Relaxed structures: I41/amd ScPO4(110) on Fd-3m Ge(100)

3 cells of ScPO4(110) on 5 of Ge(100), with [001] along [001]; the film is strained by +1.6% and −2.4% in the plane and +0.6% along its normal. The learned potential PET-MAD placed the film on the substrate, for up to three pairs of terminations. DFT then relaxed up to 6 Å on each side of the interface, with the rest of the substrate held and the rest of the film rigid, and the same atoms of each slab alone.

The interface (80 Ge, 10 H, 96 O, 24 P and 24 Sc atoms), relaxed in r2SCAN+rVV10:
234
Lattice="4.0008 4.0008 0 -12.0024 8.0016 0 0 0 56" pbc="T T F"
H -2.807 2.016 6.918
H -1.188 2.007 6.923
H 1.194 2.016 6.918
H -6.807 6.016 6.918
H -5.189 6.008 6.923
H -2.807 6.016 6.918
H -1.188 6.008 6.923
H -9.19 10.009 6.923
H -6.807 10.017 6.918
H -5.189 10.009 6.923
Ge 0.005 2.009 7.863
Ge -7.996 6.01 7.863
Ge -3.996 6.01 7.863
Ge 0.005 6.01 7.863
Ge -7.996 10.011 7.863
Ge 0.003 0.008 9.24
Ge -3.997 4.009 9.24
Ge 0.003 4.009 9.24
Ge -7.998 8.01 9.24
Ge -3.997 8.01 9.24
Ge -5.998 4.005 10.649
Ge -1.997 4.005 10.649
Ge 2.004 4.005 10.649
Ge -9.999 8.006 10.649
Ge -5.998 8.006 10.649
Ge -1.999 2.005 12.07
Ge 2.001 2.005 12.07
Ge -6 6.005 12.07
Ge -1.999 6.005 12.07
Ge -6 10.006 12.07
Ge 0 2 13.487
Ge -8.002 6.001 13.487
Ge -4.001 6.001 13.487
Ge 0 6.001 13.487
Ge -8.002 10.002 13.487
Ge 0 0 14.901
Ge -4.001 4.001 14.901
Ge 0 4.001 14.901
Ge -8.002 8.002 14.901
Ge -4.001 8.002 14.901
Ge -6.001 4.001 16.316
Ge -2 4.001 16.316
Ge 2 4.001 16.316
Ge -10.002 8.002 16.316
Ge -6.001 8.002 16.316
Ge -2 2 17.73
Ge 2 2 17.73
Ge -6.001 6.001 17.73
Ge -2 6.001 17.73
Ge -6.001 10.002 17.73
Ge 0 2 19.145
Ge -8.002 6.001 19.145
Ge -4.001 6.001 19.145
Ge 0 6.001 19.145
Ge -8.002 10.002 19.145
Ge 0 0 20.559
Ge -4.001 4.001 20.559
Ge 0 4.001 20.559
Ge -8.002 8.002 20.559
Ge -4.001 8.002 20.559
Ge -6.001 4.001 21.974
Ge -2 4.001 21.974
Ge 2 4.001 21.974
Ge -10.002 8.002 21.974
Ge -6.001 8.002 21.974
Ge -2 2 23.388
Ge 2 2 23.388
Ge -6.001 6.001 23.388
Ge -2 6.001 23.388
Ge -6.001 10.002 23.388
Ge -8.006 9.997 24.75
Ge 0.027 1.972 24.827
Ge -3.997 5.943 24.814
Ge -0.013 6.05 24.771
Ge -8.006 6.006 24.857
Ge 0.093 4.06 26.137
Ge -3.991 7.922 26.233
Ge -8.055 8.085 26.234
Ge -7.892 11.924 26.225
Ge -3.998 3.958 26.308
Ge 2.06 3.938 27.584
Ge -1.879 4.046 27.616
Ge -6.017 8.114 27.604
Ge -2.02 7.901 27.823
Ge -9.978 8 27.798
Ge -0.987 1.978 28.52
Ge -6.989 6.077 28.629
Ge -2.917 5.827 28.96
Ge 1.489 2.109 29.118
Ge -5.465 9.931 29.215
O -6.858 6.595 30.706
O 3.772 3.877 30.814
O -1.715 5.369 30.79
O 0.85 5.902 30.806
O -4.348 7.122 30.97
O -9.652 8.239 31.146
P -0.421 5.609 31.607
P -5.675 6.878 31.674
P -11.046 8.133 31.748
Sc -3.857 8.979 31.813
Sc -9.142 10.2 31.797
Sc -2.447 3.585 31.879
O -0.448 4.296 32.448
O 0.871 1.497 32.526
O -5.799 5.601 32.546
O -0.459 6.883 32.505
O -5.826 8.175 32.508
O -7.199 10.911 32.697
O 2.122 3.638 33.203
O -3.186 4.976 33.23
O -8.53 6.301 33.247
O -1.723 2.203 33.251
O -3.069 7.551 33.295
O -8.407 8.87 33.36
Sc 0.24 2.874 34.044
Sc -5.131 4.235 34.086
P 2.211 4.897 34.071
P -3.119 6.249 34.097
P -8.455 7.558 34.132
Sc -6.471 9.547 34.098
O -0.512 0.977 34.906
O 0.931 4.803 34.905
O -4.388 6.12 34.939
O -1.831 6.311 34.92
O -7.157 7.612 34.943
O -9.71 7.428 34.992
O 1.617 2.13 35.557
O -3.72 3.462 35.562
O -1.171 3.642 35.565
O -6.495 4.972 35.583
O -5.046 8.787 35.56
O -7.829 10.311 35.593
P -2.447 3.551 36.416
Sc -0.448 5.553 36.417
Sc -5.783 6.886 36.417
Sc -11.117 8.22 36.417
P -3.781 8.886 36.416
P -9.115 10.219 36.416
O -2.522 2.272 37.253
O 2.963 3.495 37.256
O -2.371 4.829 37.256
O -7.706 6.162 37.256
O -3.855 7.606 37.253
O -9.19 8.94 37.253
O 0.143 1.607 37.914
O 0.299 4.161 37.909
O -5.036 5.495 37.909
O -1.19 6.941 37.914
O -6.525 8.275 37.914
O -6.369 10.829 37.909
Sc 2.221 4.887 38.75
Sc -3.114 6.221 38.75
Sc -8.448 7.554 38.75
P 0.219 2.886 38.751
P -5.115 4.219 38.751
P -6.449 9.554 38.751
O -1.062 2.815 39.585
O 1.499 2.958 39.588
O -3.835 4.292 39.588
O -2.396 8.15 39.585
O -7.73 9.483 39.585
O -5.169 9.626 39.588
O 3.608 4.145 40.247
O -1.726 5.479 40.247
O 0.833 5.627 40.247
O -7.061 6.812 40.247
O -4.502 6.96 40.247
O -9.836 8.294 40.247
Sc -2.449 3.552 41.085
P -0.447 5.552 41.084
P -5.781 6.886 41.084
P -11.115 8.219 41.084
Sc -3.782 8.887 41.085
Sc -9.117 10.22 41.085
O 0.963 1.495 41.924
O -0.521 4.272 41.921
O -5.856 5.606 41.921
O -0.371 6.829 41.924
O -5.705 8.163 41.924
O -7.189 10.941 41.921
O -1.702 2.16 42.577
O 2.144 3.607 42.582
O -3.191 4.941 42.582
O -8.525 6.274 42.582
O -3.035 7.495 42.577
O -8.37 8.829 42.577
Sc 0.22 2.886 43.418
Sc -5.114 4.22 43.418
P 2.22 4.886 43.419
P -3.115 6.22 43.419
P -8.449 7.553 43.419
Sc -6.448 9.555 43.418
O -0.508 0.978 44.269
O 0.946 4.795 44.267
O -4.388 6.129 44.267
O -1.842 6.312 44.269
O -9.723 7.462 44.267
O -7.176 7.646 44.269
O 1.612 2.119 44.894
O -3.722 3.452 44.894
O -1.173 3.654 44.893
O -6.507 4.987 44.893
O -5.056 8.787 44.894
O -7.841 10.322 44.893
P -2.447 3.552 45.725
P -3.781 8.886 45.725
P -9.115 10.22 45.725
Sc -0.448 5.554 45.784
Sc -5.783 6.888 45.784
Sc -11.117 8.221 45.784
O -2.496 2.268 46.563
O 2.934 3.502 46.564
O -2.401 4.836 46.564
O -7.735 6.169 46.564
O -3.829 7.603 46.563
O -9.164 8.936 46.563
O 0.258 1.591 47.312
O 0.179 4.182 47.314
O -5.155 5.515 47.314
O -1.076 6.926 47.312
O -6.41 8.259 47.312
O -6.489 10.85 47.314
Sc 2.22 4.885 47.95
Sc -3.114 6.218 47.95
Sc -8.449 7.552 47.95
P 0.219 2.886 48.208
P -5.115 4.219 48.208
P -6.449 9.554 48.208
O -1.053 2.571 49
O 1.492 3.199 48.997
O -3.842 4.533 48.997
O -2.386 7.906 49
O -7.721 9.239 49
O -5.176 9.867 48.997

The strained slab of I41/amd ScPO4(110) alone (96 O, 24 P and 24 Sc atoms), relaxed in r2SCAN+rVV10:
144
Lattice="4.0008 4.0008 0 -12.0024 8.0016 0 0 0 32" pbc="T T F"
O 3.673 3.864 6.928
O -1.661 5.198 6.928
O 0.888 5.815 6.928
O -6.996 6.531 6.928
O -4.447 7.149 6.928
O -9.781 8.483 6.928
P -0.387 5.506 7.72
P -5.722 6.84 7.72
P -11.056 8.174 7.72
Sc -2.388 3.506 7.959
Sc -3.721 8.841 7.959
Sc -9.056 10.174 7.959
O 0.908 1.468 8.61
O -0.349 4.21 8.61
O -5.683 5.544 8.61
O -0.426 6.802 8.61
O -5.76 8.136 8.61
O -7.017 10.878 8.61
O -1.666 2.125 9.358
O 2.225 3.554 9.358
O -3.109 4.887 9.358
O -8.443 6.221 9.358
O -3 7.459 9.358
O -8.334 8.793 9.358
Sc 0.28 2.839 10.149
Sc -5.055 4.173 10.149
Sc -6.388 9.508 10.149
P 2.28 4.84 10.194
P -3.055 6.173 10.194
P -8.389 7.507 10.194
O -0.444 0.937 11.027
O 1.003 4.742 11.027
O -4.332 6.076 11.027
O -1.778 6.271 11.027
O -9.666 7.41 11.027
O -7.112 7.605 11.028
O 1.672 2.08 11.652
O -3.663 3.414 11.652
O -1.112 3.599 11.651
O -6.447 4.933 11.65
O -4.996 8.748 11.652
O -7.78 10.267 11.65
P -2.387 3.506 12.499
Sc -0.388 5.507 12.5
Sc -5.722 6.841 12.5
Sc -11.057 8.174 12.5
P -3.72 8.84 12.499
P -9.055 10.174 12.499
O -2.461 2.226 13.336
O 3.023 3.449 13.339
O -2.311 4.783 13.339
O -7.646 6.116 13.339
O -3.795 7.561 13.336
O -9.13 8.894 13.336
O 0.204 1.561 13.997
O 0.359 4.115 13.992
O -4.976 5.449 13.992
O -1.13 6.895 13.997
O -6.464 8.229 13.997
O -6.309 10.783 13.992
P 0.28 2.84 14.835
P -5.055 4.173 14.835
Sc 2.281 4.841 14.833
Sc -3.053 6.175 14.833
Sc -8.388 7.508 14.833
P -6.388 9.508 14.835
O -1.002 2.769 15.669
O 1.559 2.912 15.672
O -3.775 4.246 15.672
O -2.336 8.104 15.669
O -7.67 9.437 15.669
O -5.109 9.58 15.672
O 3.668 4.099 16.33
O -1.666 5.433 16.33
O 0.893 5.581 16.33
O -7 6.766 16.33
O -4.441 6.915 16.33
O -9.776 8.248 16.33
Sc -2.388 3.507 17.168
P -0.386 5.506 17.167
P -5.721 6.84 17.167
P -11.055 8.173 17.167
Sc -3.722 8.841 17.168
Sc -9.056 10.175 17.168
O 1.023 1.449 18.007
O -0.461 4.227 18.004
O -5.795 5.56 18.004
O -0.311 6.783 18.007
O -5.645 8.117 18.007
O -7.129 10.895 18.004
O -1.641 2.115 18.66
O 2.204 3.561 18.665
O -3.13 4.895 18.665
O -8.465 6.228 18.665
O -2.975 7.449 18.66
O -8.309 8.783 18.66
Sc 0.281 2.841 19.501
Sc -5.054 4.174 19.501
P 2.28 4.84 19.503
P -3.054 6.174 19.503
P -8.389 7.507 19.503
Sc -6.387 9.509 19.501
O -0.448 0.932 20.352
O 1.006 4.749 20.35
O -4.328 6.083 20.35
O -1.782 6.266 20.352
O -9.663 7.417 20.35
O -7.116 7.6 20.352
O 1.672 2.073 20.977
O -3.662 3.406 20.977
O -1.112 3.608 20.977
O -6.447 4.941 20.977
O -4.996 8.741 20.977
O -7.78 10.276 20.977
P -2.387 3.506 21.809
P -3.72 8.841 21.809
P -9.055 10.174 21.809
Sc -0.388 5.508 21.867
Sc -5.722 6.842 21.867
Sc -11.057 8.175 21.867
O -2.435 2.223 22.647
O 2.994 3.456 22.647
O -2.34 4.79 22.647
O -7.675 6.123 22.647
O -3.769 7.557 22.647
O -9.103 8.89 22.647
O 0.318 1.545 23.395
O 0.24 4.136 23.398
O -5.095 5.469 23.398
O -1.015 6.88 23.395
O -6.35 8.213 23.395
O -6.428 10.804 23.398
Sc 2.28 4.839 24.033
Sc -3.054 6.172 24.033
Sc -8.389 7.506 24.033
P 0.279 2.84 24.291
P -5.055 4.173 24.291
P -6.389 9.508 24.291
O -0.992 2.525 25.083
O 1.553 3.153 25.081
O -3.782 4.487 25.081
O -2.326 7.86 25.083
O -7.66 9.193 25.083
O -5.115 9.821 25.081
